Relaxed structures from a DFT study of C at the coincidence interface of Ru(0001) with β-Si3N4(0001)

They can include metastable forms and reference structures, such as a clean host or a free molecule. Learned potentials proposed many of the starting structures, and made any amorphous part.

A periodic cell (CN96Ru150Si72), relaxed in r2SCAN with the first 67 atoms held:
319
Lattice="13.5215 0 0 -6.7608 11.71 0 0 0 24.551" pbc="T T T"
Ru 2.24 0.791 0.638
Ru 4.955 5.45 0.638
Ru -3.128 5.488 0.618
Ru -0.438 5.472 0.638
Ru 6.314 7.772 0.618
Ru -3.189 10.163 0.618
Ru 4.944 0.763 0.735
Ru -0.457 0.888 0.662
Ru -1.814 3.144 0.735
Ru 6.22 3.066 0.662
Ru 9.002 3.11 0.68
Ru 7.588 5.405 0.707
Ru -1.715 7.775 0.707
Ru 0.995 7.759 0.662
Ru 3.627 7.806 0.735
Ru -0.434 10.147 0.68
Ru -5.877 10.243 0.707
Ru 4.95 10.166 0.68
Ru 7.614 0.785 0.839
Ru 10.392 0.82 0.839
Ru 3.578 3.05 0.823
Ru 0.849 3.183 0.823
Ru 2.329 5.48 0.823
Ru -4.508 7.808 0.788
Ru 2.273 10.108 0.839
N 11.282 1.07 21.818
N 2.063 1.39 21.819
N 6.953 1.432 21.818
N 4.525 4.998 21.819
N 0.169 5.326 21.819
N 8.827 5.316 21.804
N -2.257 8.893 21.804
N 2.044 9.211 21.818
N 6.948 9.215 21.804
Si 9.543 3.704 21.879
Si -1.563 5.524 21.944
Si 5.563 6.399 21.944
Si 5.194 9.401 21.879
Si -1.219 10.318 21.879
Si -4.003 11.5 21.944
N 4.497 0.027 22.009
Si 5.221 1.648 21.953
Si -1.186 2.462 21.953
N -2.228 3.9 22.009
Si 2.723 7.603 21.953
N 4.488 7.787 22.009
N 9.013 0.001 23.216
Si 10.805 0.17 23.215
Si 7.971 1.469 23.215
N 8.974 2.833 23.203
N 2.252 3.904 23.213
Si 8.375 6.158 23.232
N -4.508 7.808 23.184
Si -2.761 8.08 23.232
Si 7.904 9.185 23.232
Si 1.502 10.075 23.215
N -0.181 10.261 23.203
N 4.724 10.329 23.203
Si 1.597 2.174 23.281
Si 4.079 4.202 23.281
Si 1.082 5.337 23.281
N -0.166 2.264 23.372
N 4.882 2.631 23.372
N -2.109 6.414 23.38
N 6.606 6.427 23.38
N 2.041 6.818 23.372
N -4.501 10.583 23.38
Ru 10.337 3.919 2.738
Ru 4.982 8.602 2.733
Ru -1.81 10.9 2.735
Ru 0.909 1.542 2.787
Ru 3.588 1.509 2.806
Ru 6.283 1.569 2.787
Ru 11.728 1.579 2.79
Ru -0.498 3.94 2.802
Ru 2.249 3.903 2.82
Ru 4.961 3.924 2.78
Ru 7.644 3.89 2.76
Ru -1.833 6.235 2.841
Ru 0.872 6.245 2.778
Ru 9.005 6.202 2.756
Ru 3.651 6.264 2.808
Ru 6.306 6.27 2.843
Ru -3.122 8.607 2.756
Ru -0.437 8.587 2.762
Ru 2.252 8.566 2.784
Ru 7.619 8.612 2.756
Ru -4.494 10.916 2.839
Ru 6.295 10.945 2.768
Ru 8.989 1.582 2.861
Ru 0.887 10.902 2.86
Ru 3.629 10.939 2.86
Ru 2.237 0.777 4.915
Ru 4.947 0.771 4.934
Ru 7.629 0.778 4.928
Ru 10.352 0.795 4.938
Ru 13.052 0.779 4.92
Ru 0.875 3.114 4.93
Ru 3.602 3.112 4.934
Ru 6.294 3.118 4.926
Ru 9.001 3.143 4.92
Ru 11.691 3.123 4.94
Ru -0.466 5.469 4.906
Ru 2.239 5.477 4.923
Ru 4.948 5.463 4.911
Ru 7.652 5.456 4.905
Ru 10.342 5.453 4.918
Ru -1.814 7.815 4.9
Ru 0.89 7.805 4.924
Ru 3.596 7.813 4.931
Ru 6.292 7.817 4.926
Ru 9.001 7.805 4.904
Ru -3.156 10.143 4.917
Ru -0.485 10.14 4.921
Ru 2.245 10.133 4.925
Ru 4.96 10.131 4.928
Ru 7.638 10.145 4.911
Ru 2.232 3.9 7.048
Ru 8.999 6.26 7.042
Ru -3.189 8.586 7.046
Ru 7.655 8.577 7.049
Ru 11.711 1.548 7.079
Ru 0.882 1.563 7.099
Ru 3.578 1.577 7.099
Ru 6.285 1.581 7.088
Ru 8.994 1.561 7.079
Ru -0.452 3.897 7.074
Ru 4.93 3.895 7.089
Ru 7.648 3.901 7.06
Ru 10.354 3.886 7.073
Ru 0.891 6.245 7.086
Ru 3.566 6.236 7.09
Ru 6.297 6.239 7.08
Ru -1.822 6.255 7.073
Ru -0.475 8.595 7.063
Ru 2.216 8.577 7.083
Ru 4.92 8.586 7.069
Ru -4.529 10.93 7.064
Ru -1.819 10.94 7.071
Ru 0.873 10.929 7.079
Ru 3.582 10.915 7.061
Ru 6.283 10.914 7.068
Ru -0.456 5.466 9.144
Ru 7.703 5.455 9.148
Ru 10.325 5.468 9.144
Ru 6.298 7.816 9.146
Ru -3.188 10.134 9.149
Ru 7.597 10.094 9.143
Ru 13.053 0.736 9.194
Ru 2.209 0.809 9.177
Ru 4.921 0.848 9.211
Ru 7.626 0.789 9.193
Ru 10.325 0.763 9.198
Ru -1.771 3.096 9.192
Ru 8.987 3.109 9.196
Ru 6.294 3.158 9.24
Ru 4.908 5.443 9.155
Ru 0.834 7.807 9.241
Ru 3.511 7.767 9.209
Ru 8.992 7.805 9.229
Ru -1.854 7.863 9.153
Ru 2.202 10.141 9.197
Ru -0.477 10.153 9.206
Ru 4.93 10.15 9.218
Ru 0.868 3.063 9.275
Ru 3.6 3.127 9.268
Ru 2.197 5.476 9.259
Ru -1.861 6.269 11.107
Ru 6.335 6.252 11.098
Ru -4.548 10.883 11.13
Ru 8.975 1.514 11.244
Ru 11.603 1.508 11.239
Ru 10.463 3.908 11.219
Ru 4.871 8.457 11.206
Ru 3.478 10.92 11.241
Ru -1.92 11.041 11.216
Ru 6.375 1.642 11.271
Ru 2.217 3.887 11.26
Ru 7.665 3.993 11.305
Ru 0.81 6.235 11.347
Ru 9.009 6.189 11.306
Ru -0.577 8.572 11.329
Ru 7.594 8.559 11.307
Ru -3.153 8.652 11.314
Ru 2.104 8.652 11.279
Ru 0.887 10.981 11.261
Ru 3.498 1.655 11.413
Ru -0.371 3.951 11.359
Ru 4.95 3.982 11.352
Ru 3.52 6.146 11.382
Ru 6.28 10.763 11.468
Ru 0.842 1.525 11.611
C 12.767 0.604 12.585
N 4.529 5.032 13.222
N 0.162 5.311 13.232
N 8.692 5.285 13.238
N -2.118 8.773 13.219
N 7.038 9.284 13.247
N 2.174 1.396 13.276
N 6.85 1.367 13.316
Si 5.134 1.54 13.326
Si -1.032 2.763 13.328
Si 9.4 3.726 13.305
Si -1.575 5.605 13.281
Si 5.654 6.38 13.28
Si 2.88 7.556 13.316
N 2.211 9.14 13.313
Si 5.331 9.496 13.33
Si -1.101 10.167 13.294
Si -4.01 11.437 13.294
N 11.736 1.115 13.394
N 11.17 3.967 13.385
N 4.647 7.871 13.356
N -2.22 11.552 13.365
N 9.095 0.023 14.524
N 2.295 3.927 14.533
Si 7.954 1.396 14.614
Si 4.028 4.122 14.617
Si 1.226 5.314 14.624
Si 8.308 6.205 14.644
N -4.47 7.802 14.592
Si -2.72 7.98 14.637
Si 1.645 10.074 14.616
Si 10.835 0.215 14.69
Si 1.637 2.32 14.662
N 4.7 2.493 14.72
N 8.995 2.816 14.705
N -2.022 6.398 14.75
N 6.582 6.384 14.745
N 2.283 6.72 14.721
Si 8.031 9.229 14.656
N -0.11 10.237 14.704
N 4.792 10.345 14.727
N -0.098 2.611 14.783
N -4.492 10.645 14.758
N 4.549 0.004 16.11
N 11.321 1.068 16.124
N 2.06 1.434 16.125
N 7.009 1.424 16.104
Si 5.253 1.626 16.137
Si 9.529 3.715 16.122
N -2.229 3.905 16.125
N 4.541 4.941 16.098
N 8.802 5.325 16.097
N 0.253 5.359 16.103
Si -1.507 5.523 16.148
Si 5.565 6.38 16.145
Si 2.768 7.622 16.141
N 4.527 7.813 16.117
N -2.213 8.852 16.089
N 2.079 9.246 16.111
N 7.014 9.239 16.104
Si 5.261 9.421 16.141
Si -1.167 10.279 16.111
Si -1.16 2.508 16.164
Si -3.973 11.529 16.155
N 9.044 0.007 17.521
Si 7.992 1.43 17.537
N 2.275 3.91 17.526
Si 4.033 4.096 17.537
Si 1.232 5.34 17.543
Si 8.318 6.192 17.533
N -4.483 7.808 17.523
Si -2.726 8 17.526
Si 7.999 9.236 17.541
Si 1.567 10.097 17.538
Si 10.799 0.2 17.552
Si 1.565 2.294 17.558
N -0.194 2.468 17.605
N 4.767 2.487 17.575
N 9.023 2.867 17.554
N -1.995 6.388 17.579
N 6.555 6.364 17.582
N 2.259 6.777 17.58
N -0.194 10.267 17.554
N 4.77 10.298 17.56
N -4.496 10.678 17.586
N 4.521 0.006 19.027
N 11.303 1.041 18.989
N 2.035 1.425 18.996
N 6.997 1.452 18.975
Si 5.236 1.623 19.024
Si -1.193 2.483 19.039
Si 9.527 3.718 18.994
N -2.237 3.909 19.033
N 4.535 4.942 18.982
N 8.789 5.326 18.971
N 0.236 5.354 18.982
Si -1.524 5.525 19.024
Si 5.563 6.381 19.023
Si 2.762 7.62 19.028
N 4.521 7.807 19.03
N -2.224 8.846 18.967
N 2.03 9.23 18.982
N 6.999 9.255 18.971
Si 5.237 9.423 18.997
Si -1.197 10.288 18.987
Si -3.995 11.524 19.03
N 9.02 0.002 20.436
Si 10.781 0.182 20.411
Si 7.981 1.438 20.41
Si 1.547 2.29 20.425
N 9.024 2.867 20.419
N 2.26 3.907 20.442
Si 4.019 4.096 20.416
Si 1.215 5.334 20.422
Si 8.303 6.197 20.399
N -4.5 7.809 20.417
Si -2.745 7.995 20.395
Si 7.983 9.235 20.404
Si 1.534 10.095 20.409
N -0.224 10.283 20.421
N 4.739 10.277 20.42
N -0.208 2.466 20.479
N 4.745 2.488 20.466
N -2.023 6.385 20.465
N 6.547 6.375 20.469
N 2.246 6.766 20.468
N -4.504 10.666 20.468

A periodic cell (CN96Ru150Si72), relaxed in r2SCAN with the first 67 atoms held:
319
Lattice="13.5215 0 0 -6.7608 11.71 0 0 0 24.551" pbc="T T T"
Ru 2.24 0.791 0.638
Ru 4.955 5.45 0.638
Ru -3.128 5.488 0.618
Ru -0.438 5.472 0.638
Ru 6.314 7.772 0.618
Ru -3.189 10.163 0.618
Ru 4.944 0.763 0.735
Ru -0.457 0.888 0.662
Ru -1.814 3.144 0.735
Ru 6.22 3.066 0.662
Ru 9.002 3.11 0.68
Ru 7.588 5.405 0.707
Ru -1.715 7.775 0.707
Ru 0.995 7.759 0.662
Ru 3.627 7.806 0.735
Ru -0.434 10.147 0.68
Ru -5.877 10.243 0.707
Ru 4.95 10.166 0.68
Ru 7.614 0.785 0.839
Ru 10.392 0.82 0.839
Ru 3.578 3.05 0.823
Ru 0.849 3.183 0.823
Ru 2.329 5.48 0.823
Ru -4.508 7.808 0.788
Ru 2.273 10.108 0.839
N 11.282 1.07 21.818
N 2.063 1.39 21.819
N 6.953 1.432 21.818
N 4.525 4.998 21.819
N 0.169 5.326 21.819
N 8.827 5.316 21.804
N -2.257 8.893 21.804
N 2.044 9.211 21.818
N 6.948 9.215 21.804
Si 9.543 3.704 21.879
Si -1.563 5.524 21.944
Si 5.563 6.399 21.944
Si 5.194 9.401 21.879
Si -1.219 10.318 21.879
Si -4.003 11.5 21.944
N 4.497 0.027 22.009
Si 5.221 1.648 21.953
Si -1.186 2.462 21.953
N -2.228 3.9 22.009
Si 2.723 7.603 21.953
N 4.488 7.787 22.009
N 9.013 0.001 23.216
Si 10.805 0.17 23.215
Si 7.971 1.469 23.215
N 8.974 2.833 23.203
N 2.252 3.904 23.213
Si 8.375 6.158 23.232
N -4.508 7.808 23.184
Si -2.761 8.08 23.232
Si 7.904 9.185 23.232
Si 1.502 10.075 23.215
N -0.181 10.261 23.203
N 4.724 10.329 23.203
Si 1.597 2.174 23.281
Si 4.079 4.202 23.281
Si 1.082 5.337 23.281
N -0.166 2.264 23.372
N 4.882 2.631 23.372
N -2.109 6.414 23.38
N 6.606 6.427 23.38
N 2.041 6.818 23.372
N -4.501 10.583 23.38
Ru 10.348 3.921 2.735
Ru 4.992 8.602 2.734
Ru -1.797 10.899 2.732
Ru 0.922 1.54 2.776
Ru 3.603 1.508 2.802
Ru 6.298 1.57 2.783
Ru 11.743 1.577 2.785
Ru -0.486 3.939 2.804
Ru 2.26 3.902 2.818
Ru 4.976 3.927 2.772
Ru 7.659 3.89 2.76
Ru -1.818 6.233 2.842
Ru 0.884 6.245 2.776
Ru 9.021 6.202 2.755
Ru 3.667 6.265 2.803
Ru 6.322 6.271 2.839
Ru -3.109 8.605 2.755
Ru -0.423 8.585 2.759
Ru 2.267 8.565 2.782
Ru 7.633 8.613 2.754
Ru -4.48 10.915 2.837
Ru 6.308 10.947 2.761
Ru 9.003 1.583 2.86
Ru 0.904 10.901 2.856
Ru 3.643 10.938 2.857
Ru -0.437 0.78 4.924
Ru 2.266 0.776 4.907
Ru 4.979 0.766 4.921
Ru 7.668 0.773 4.924
Ru 10.386 0.792 4.926
Ru -1.799 3.12 4.932
Ru 0.904 3.113 4.919
Ru 3.631 3.113 4.917
Ru 6.327 3.122 4.913
Ru 9.03 3.143 4.918
Ru -0.439 5.467 4.908
Ru 2.27 5.477 4.917
Ru 4.977 5.465 4.907
Ru 7.681 5.456 4.9
Ru 10.369 5.451 4.92
Ru -4.494 7.804 4.903
Ru -1.786 7.811 4.898
Ru 0.918 7.804 4.919
Ru 3.626 7.815 4.929
Ru 6.321 7.818 4.916
Ru -5.855 10.145 4.902
Ru -3.129 10.14 4.911
Ru -0.452 10.133 4.911
Ru 2.278 10.133 4.924
Ru 4.989 10.133 4.918
Ru 2.274 3.904 7.043
Ru 9.043 6.26 7.046
Ru -3.147 8.582 7.042
Ru 7.699 8.576 7.044
Ru -1.771 10.92 7.042
Ru 0.924 1.57 7.083
Ru 3.643 1.579 7.07
Ru 6.359 1.59 7.055
Ru 9.052 1.56 7.077
Ru 11.76 1.55 7.079
Ru -0.419 3.888 7.084
Ru 4.994 3.908 7.069
Ru 7.695 3.898 7.063
Ru 10.4 3.885 7.068
Ru -1.78 6.249 7.077
Ru 0.923 6.239 7.074
Ru 3.618 6.237 7.078
Ru 6.343 6.242 7.075
Ru -0.428 8.585 7.053
Ru 2.259 8.576 7.084
Ru 4.969 8.585 7.065
Ru -4.49 10.916 7.07
Ru 0.928 10.926 7.068
Ru 3.63 10.921 7.079
Ru 6.33 10.918 7.057
Ru 2.291 0.79 9.129
Ru 5.047 0.788 9.095
Ru -3.147 5.46 9.147
Ru 6.351 7.813 9.149
Ru -1.801 7.857 9.148
Ru -3.122 10.129 9.141
Ru -0.41 0.726 9.218
Ru 7.714 0.786 9.198
Ru 10.411 0.763 9.206
Ru -1.716 3.076 9.211
Ru 6.363 3.149 9.229
Ru 9.047 3.105 9.208
Ru 3.67 3.159 9.2
Ru -0.4 5.449 9.156
Ru 2.243 5.474 9.202
Ru 4.973 5.46 9.157
Ru 7.75 5.452 9.151
Ru -4.48 7.802 9.238
Ru 0.891 7.786 9.235
Ru 3.567 7.77 9.198
Ru -0.414 10.138 9.188
Ru 2.272 10.137 9.202
Ru 4.975 10.141 9.2
Ru 7.658 10.096 9.153
Ru 0.937 3.099 9.255
Ru -1.815 6.272 11.105
Ru 6.392 6.267 11.12
Ru -4.486 10.886 11.122
Ru 3.808 1.657 11.207
Ru 10.521 3.904 11.222
Ru 4.914 8.451 11.216
Ru -1.819 11.018 11.203
Ru 0.972 10.962 11.241
Ru 11.754 1.411 11.285
Ru 0.891 1.455 11.309
Ru 9.086 1.494 11.258
Ru 6.472 1.611 11.26
Ru 2.304 3.815 11.31
Ru 5.024 4.018 11.324
Ru 7.713 3.993 11.327
Ru 9.067 6.184 11.306
Ru -0.502 8.54 11.291
Ru -3.08 8.638 11.308
Ru 2.153 8.639 11.273
Ru 7.623 8.595 11.31
Ru 6.401 10.843 11.316
Ru 3.582 10.92 11.26
Ru -0.334 3.892 11.402
Ru 3.555 6.133 11.355
Ru 0.855 6.185 11.352
C 2.457 2.16 12.451
N 4.475 5.021 13.227
N 0.142 5.295 13.235
N 8.655 5.298 13.224
N 6.986 9.376 13.23
N 11.305 1.221 13.331
N 6.803 1.403 13.316
Si 5.103 1.566 13.317
Si -1.24 2.631 13.349
Si 9.36 3.734 13.307
Si -1.593 5.602 13.288
Si 5.6 6.376 13.278
Si 2.843 7.562 13.32
N -2.209 8.789 13.251
N 2.133 9.127 13.314
Si 5.275 9.539 13.305
Si -1.196 10.167 13.309
Si -4.059 11.415 13.311
N 11.12 3.992 13.367
N 4.613 7.882 13.351
N -2.282 11.592 13.354
N 2.019 1.412 13.485
N 8.993 0.011 14.549
Si 10.746 0.265 14.63
Si 7.898 1.401 14.623
N 2.215 3.921 14.642
Si 3.96 4.124 14.638
Si 1.175 5.327 14.642
Si 8.248 6.211 14.637
N 8.98 7.811 14.592
Si 1.573 10.075 14.618
N 4.635 2.495 14.717
N 8.913 2.842 14.707
N 6.526 6.381 14.743
N 2.248 6.716 14.721
Si -2.789 7.979 14.654
Si 7.962 9.245 14.651
N -0.187 10.237 14.701
N 4.726 10.373 14.708
Si 1.468 2.363 14.834
N -0.245 2.56 14.787
N -2.067 6.402 14.751
N -4.546 10.656 14.776
N 4.489 0.011 16.116
N 11.234 1.065 16.128
N 6.948 1.433 16.111
Si 5.197 1.632 16.14
Si 9.46 3.725 16.121
N 11.22 3.915 16.139
N 4.489 4.946 16.11
N 8.749 5.338 16.09
N 0.197 5.364 16.115
Si 5.515 6.389 16.146
Si 2.723 7.627 16.14
N 4.478 7.824 16.112
N -2.273 8.854 16.102
N 2.016 9.24 16.109
N 6.958 9.252 16.103
Si 5.201 9.444 16.121
Si -1.226 10.28 16.117
N 1.976 1.428 16.198
Si -1.269 2.494 16.189
Si -1.565 5.525 16.155
Si -4.028 11.532 16.177
N 8.989 0.005 17.533
Si 10.745 0.197 17.549
Si 7.944 1.431 17.537
Si 8.275 6.199 17.53
N 8.994 7.813 17.525
Si -2.771 8.003 17.539
Si 7.952 9.237 17.538
Si 1.521 10.097 17.537
Si 1.505 2.3 17.617
N -0.253 2.476 17.612
N 4.719 2.489 17.583
N 8.968 2.873 17.556
N 2.226 3.911 17.561
Si 3.988 4.099 17.55
Si 1.188 5.344 17.55
N -2.04 6.392 17.59
N 6.513 6.371 17.579
N 2.222 6.776 17.58
N -0.241 10.268 17.552
N 4.723 10.299 17.56
N -4.536 10.675 17.6
N 4.49 0.007 19.032
N 11.266 1.04 18.99
N 2.001 1.42 19.023
N 6.965 1.454 18.983
Si 5.206 1.625 19.028
Si 9.492 3.72 18.991
N 11.249 3.912 19.042
N 4.508 4.944 18.989
N 8.758 5.33 18.965
N 0.204 5.36 18.993
Si -1.556 5.527 19.03
Si 5.535 6.384 19.026
Si 2.735 7.621 19.025
N 4.493 7.808 19.03
N -2.254 8.849 18.974
N 1.999 9.229 18.977
N 6.968 9.256 18.975
Si 5.206 9.425 18.993
Si -1.226 10.29 18.991
Si -4.023 11.521 19.04
Si -1.235 2.484 19.05
N 9.004 0.001 20.441
Si 10.765 0.181 20.415
Si 7.968 1.438 20.406
Si 1.529 2.295 20.442
N 9.007 2.869 20.42
Si 4.004 4.097 20.424
Si 1.202 5.338 20.421
Si 8.29 6.196 20.399
N 9.007 7.808 20.419
Si -2.761 7.996 20.402
Si 7.969 9.233 20.399
Si 1.521 10.094 20.409
N -0.238 10.283 20.418
N 4.724 10.276 20.423
N -0.225 2.47 20.479
N 4.728 2.489 20.473
N 2.244 3.909 20.452
N -2.039 6.386 20.474
N 6.534 6.377 20.466
N 2.234 6.767 20.469
N -4.517 10.661 20.476

A periodic cell (CN96Ru150Si72), relaxed in r2SCAN with the first 67 atoms held:
319
Lattice="13.5215 0 0 -6.7608 11.71 0 0 0 24.551" pbc="T T T"
Ru 2.24 0.791 0.638
Ru 4.955 5.45 0.638
Ru -3.128 5.488 0.618
Ru -0.438 5.472 0.638
Ru 6.314 7.772 0.618
Ru -3.189 10.163 0.618
Ru 4.944 0.763 0.735
Ru -0.457 0.888 0.662
Ru -1.814 3.144 0.735
Ru 6.22 3.066 0.662
Ru 9.002 3.11 0.68
Ru 7.588 5.405 0.707
Ru -1.715 7.775 0.707
Ru 0.995 7.759 0.662
Ru 3.627 7.806 0.735
Ru -0.434 10.147 0.68
Ru -5.877 10.243 0.707
Ru 4.95 10.166 0.68
Ru 7.614 0.785 0.839
Ru 10.392 0.82 0.839
Ru 3.578 3.05 0.823
Ru 0.849 3.183 0.823
Ru 2.329 5.48 0.823
Ru -4.508 7.808 0.788
Ru 2.273 10.108 0.839
N 11.282 1.07 21.818
N 2.063 1.39 21.819
N 6.953 1.432 21.818
N 4.525 4.998 21.819
N 0.169 5.326 21.819
N 8.827 5.316 21.804
N -2.257 8.893 21.804
N 2.044 9.211 21.818
N 6.948 9.215 21.804
Si 9.543 3.704 21.879
Si -1.563 5.524 21.944
Si 5.563 6.399 21.944
Si 5.194 9.401 21.879
Si -1.219 10.318 21.879
Si -4.003 11.5 21.944
N 4.497 0.027 22.009
Si 5.221 1.648 21.953
Si -1.186 2.462 21.953
N -2.228 3.9 22.009
Si 2.723 7.603 21.953
N 4.488 7.787 22.009
N 9.013 0.001 23.216
Si 10.805 0.17 23.215
Si 7.971 1.469 23.215
N 8.974 2.833 23.203
N 2.252 3.904 23.213
Si 8.375 6.158 23.232
N -4.508 7.808 23.184
Si -2.761 8.08 23.232
Si 7.904 9.185 23.232
Si 1.502 10.075 23.215
N -0.181 10.261 23.203
N 4.724 10.329 23.203
Si 1.597 2.174 23.281
Si 4.079 4.202 23.281
Si 1.082 5.337 23.281
N -0.166 2.264 23.372
N 4.882 2.631 23.372
N -2.109 6.414 23.38
N 6.606 6.427 23.38
N 2.041 6.818 23.372
N -4.501 10.583 23.38
Ru 10.341 3.923 2.737
Ru 4.987 8.603 2.736
Ru -1.804 10.9 2.736
Ru 0.915 1.541 2.778
Ru 3.597 1.508 2.805
Ru 6.29 1.571 2.786
Ru 11.736 1.579 2.787
Ru -0.494 3.941 2.805
Ru 2.254 3.905 2.817
Ru 4.969 3.927 2.779
Ru 7.651 3.893 2.762
Ru -1.827 6.238 2.845
Ru 0.878 6.246 2.779
Ru 9.012 6.205 2.763
Ru 3.659 6.266 2.806
Ru 6.316 6.272 2.844
Ru -3.118 8.607 2.763
Ru -0.434 8.588 2.763
Ru 2.258 8.567 2.785
Ru 7.627 8.613 2.763
Ru -4.488 10.915 2.845
Ru 6.303 10.946 2.763
Ru 8.994 1.584 2.862
Ru 0.895 10.902 2.861
Ru 3.635 10.94 2.861
Ru 2.249 0.778 4.907
Ru 4.961 0.771 4.932
Ru 7.647 0.778 4.93
Ru 10.368 0.795 4.929
Ru 13.066 0.782 4.923
Ru 0.887 3.118 4.92
Ru 3.616 3.116 4.921
Ru 6.31 3.121 4.924
Ru 9.014 3.145 4.921
Ru 11.706 3.123 4.932
Ru -0.453 5.47 4.907
Ru 2.253 5.48 4.921
Ru 4.963 5.464 4.909
Ru 7.668 5.458 4.915
Ru 10.354 5.453 4.929
Ru -4.509 7.807 4.912
Ru -1.802 7.819 4.914
Ru 0.902 7.808 4.924
Ru 3.61 7.818 4.931
Ru 6.303 7.822 4.929
Ru -3.141 10.145 4.929
Ru -0.471 10.14 4.922
Ru 2.262 10.138 4.929
Ru 4.974 10.136 4.922
Ru 7.649 10.147 4.915
Ru 2.254 3.907 7.037
Ru 0.898 1.571 7.081
Ru 3.609 1.583 7.082
Ru 6.314 1.582 7.082
Ru 9.019 1.564 7.085
Ru 11.734 1.552 7.082
Ru -0.435 3.893 7.082
Ru 4.954 3.898 7.079
Ru 7.671 3.903 7.068
Ru 10.373 3.888 7.073
Ru 0.912 6.247 7.081
Ru 3.589 6.241 7.08
Ru 6.317 6.24 7.07
Ru -1.798 6.256 7.069
Ru 9.021 6.269 7.067
Ru -3.176 8.582 7.066
Ru -0.453 8.598 7.067
Ru 2.238 8.583 7.081
Ru 4.941 8.594 7.073
Ru 7.679 8.574 7.067
Ru -4.514 10.93 7.071
Ru -1.79 10.944 7.072
Ru 0.9 10.934 7.082
Ru 3.606 10.929 7.085
Ru 6.306 10.926 7.066
Ru 2.246 0.816 9.142
Ru 4.932 5.443 9.142
Ru -0.419 5.456 9.142
Ru -0.433 0.762 9.235
Ru 7.665 0.79 9.207
Ru 10.373 0.775 9.209
Ru 4.962 0.853 9.197
Ru -1.744 3.085 9.197
Ru 6.317 3.15 9.236
Ru 9.015 3.11 9.206
Ru 7.715 5.442 9.166
Ru 10.368 5.446 9.152
Ru 0.876 7.804 9.234
Ru 3.541 7.776 9.198
Ru 6.291 7.816 9.152
Ru -1.809 7.863 9.165
Ru 2.244 10.149 9.208
Ru 7.616 10.117 9.166
Ru -3.139 10.162 9.153
Ru -0.44 10.156 9.204
Ru 4.947 10.158 9.205
Ru 0.902 3.098 9.254
Ru 3.628 3.137 9.254
Ru 2.229 5.479 9.254
Ru -4.507 7.809 9.288
Ru -1.791 6.246 11.104
Ru 6.306 6.24 11.103
Ru -4.511 10.942 11.103
Ru 10.526 3.876 11.24
Ru 4.854 8.468 11.24
Ru -1.855 11.083 11.24
Ru 11.71 1.428 11.279
Ru 9.035 1.502 11.26
Ru 6.431 1.622 11.277
Ru 2.254 3.905 11.25
Ru 7.613 3.955 11.328
Ru 9.044 5.995 11.347
Ru -0.47 8.522 11.325
Ru -2.952 8.74 11.345
Ru 2.142 8.665 11.278
Ru 7.43 8.688 11.347
Ru 3.543 10.943 11.26
Ru 6.38 10.947 11.328
Ru 0.943 10.98 11.258
Ru 0.963 1.517 11.355
Ru 3.547 1.65 11.378
Ru -0.342 3.915 11.38
Ru 4.967 3.982 11.353
Ru 3.56 6.149 11.377
Ru 0.833 6.22 11.355
C -4.506 7.808 11.791
N 2.1 1.398 13.226
N 4.503 5.025 13.226
N 0.16 5.291 13.225
N 11.333 1.2 13.324
N 6.819 1.411 13.322
Si 5.109 1.575 13.326
Si -1.191 2.598 13.326
Si 9.396 3.684 13.318
N 8.663 5.23 13.268
Si -1.575 5.58 13.289
Si 5.619 6.383 13.288
Si 2.845 7.543 13.326
N -2.1 8.794 13.268
N 2.136 9.108 13.323
N 6.957 9.403 13.267
Si 5.252 9.54 13.319
Si -1.127 10.199 13.319
Si -4.043 11.462 13.289
N 11.158 3.961 13.366
N 4.612 7.875 13.366
N -2.246 11.588 13.366
N 9.015 0.002 14.548
N 2.254 3.905 14.534
Si 10.763 0.262 14.631
Si 7.915 1.386 14.631
Si 1.573 2.297 14.626
Si 3.987 4.119 14.626
Si 1.202 5.298 14.625
N -4.508 7.808 14.571
Si -2.745 7.981 14.65
Si 7.984 9.249 14.65
Si 1.605 10.068 14.631
N -0.17 2.518 14.73
N 4.667 2.5 14.729
N 8.952 2.807 14.723
Si 8.282 6.196 14.65
N -2.048 6.392 14.745
N 6.558 6.386 14.745
N 2.264 6.698 14.729
N -0.145 10.254 14.722
N 4.715 10.363 14.723
N -4.51 10.647 14.745
N 4.517 0.004 16.115
N 11.271 1.06 16.118
N 2.025 1.43 16.102
N 6.97 1.427 16.117
Si 5.22 1.626 16.144
Si -1.203 2.475 16.145
Si 9.502 3.706 16.124
N 11.265 3.895 16.115
N 4.511 4.944 16.101
N 0.225 5.341 16.101
N 8.782 5.325 16.1
Si -1.536 5.51 16.147
Si 5.538 6.384 16.147
Si 2.743 7.613 16.144
N 4.5 7.815 16.115
N -2.241 8.848 16.1
N 2.041 9.229 16.117
N 6.98 9.251 16.1
Si 5.218 9.437 16.124
Si -1.198 10.281 16.124
Si -4.003 11.531 16.147
N 9.014 0.002 17.529
Si 10.771 0.196 17.541
Si 7.966 1.426 17.54
Si 1.54 2.288 17.541
N 2.253 3.905 17.524
Si 4.01 4.095 17.541
Si 1.21 5.331 17.541
Si 8.296 6.191 17.534
N -4.508 7.808 17.517
Si -2.749 7.995 17.534
Si 7.973 9.238 17.534
Si 1.543 10.092 17.541
N -0.219 2.461 17.584
N 4.74 2.486 17.583
N 8.996 2.866 17.56
N -2.017 6.383 17.58
N 6.534 6.364 17.58
N 2.238 6.768 17.583
N -0.219 10.264 17.56
N 4.742 10.294 17.56
N -4.519 10.678 17.58
N 4.504 0.004 19.03
N 11.286 1.037 18.983
N 2.017 1.423 18.985
N 6.98 1.452 18.983
Si 5.22 1.621 19.028
Si -1.208 2.477 19.028
Si 9.513 3.715 18.993
N -2.251 3.905 19.03
N 4.52 4.941 18.985
N 0.222 5.35 18.984
N 8.776 5.326 18.971
Si -1.538 5.52 19.024
Si 5.548 6.38 19.024
Si 2.747 7.616 19.028
N 4.506 7.805 19.03
N -2.24 8.843 18.971
N 2.014 9.225 18.983
N 6.983 9.255 18.971
Si 5.22 9.422 18.992
Si -1.213 10.287 18.992
Si -4.011 11.524 19.024
N 9.013 0.001 20.439
Si 10.776 0.182 20.409
Si 7.976 1.437 20.409
Si 1.539 2.287 20.419
N 9.018 2.867 20.421
N 2.252 3.905 20.442
Si 4.011 4.095 20.419
Si 1.209 5.332 20.419
Si 8.296 6.196 20.399
N -4.508 7.808 20.417
Si -2.753 7.993 20.399
Si 7.976 9.235 20.399
Si 1.528 10.094 20.409
N -0.231 10.282 20.421
N 4.732 10.275 20.421
N -0.217 2.463 20.471
N 4.735 2.487 20.471
N -2.03 6.382 20.467
N 6.54 6.375 20.467
N 2.239 6.763 20.471
N -4.513 10.666 20.467
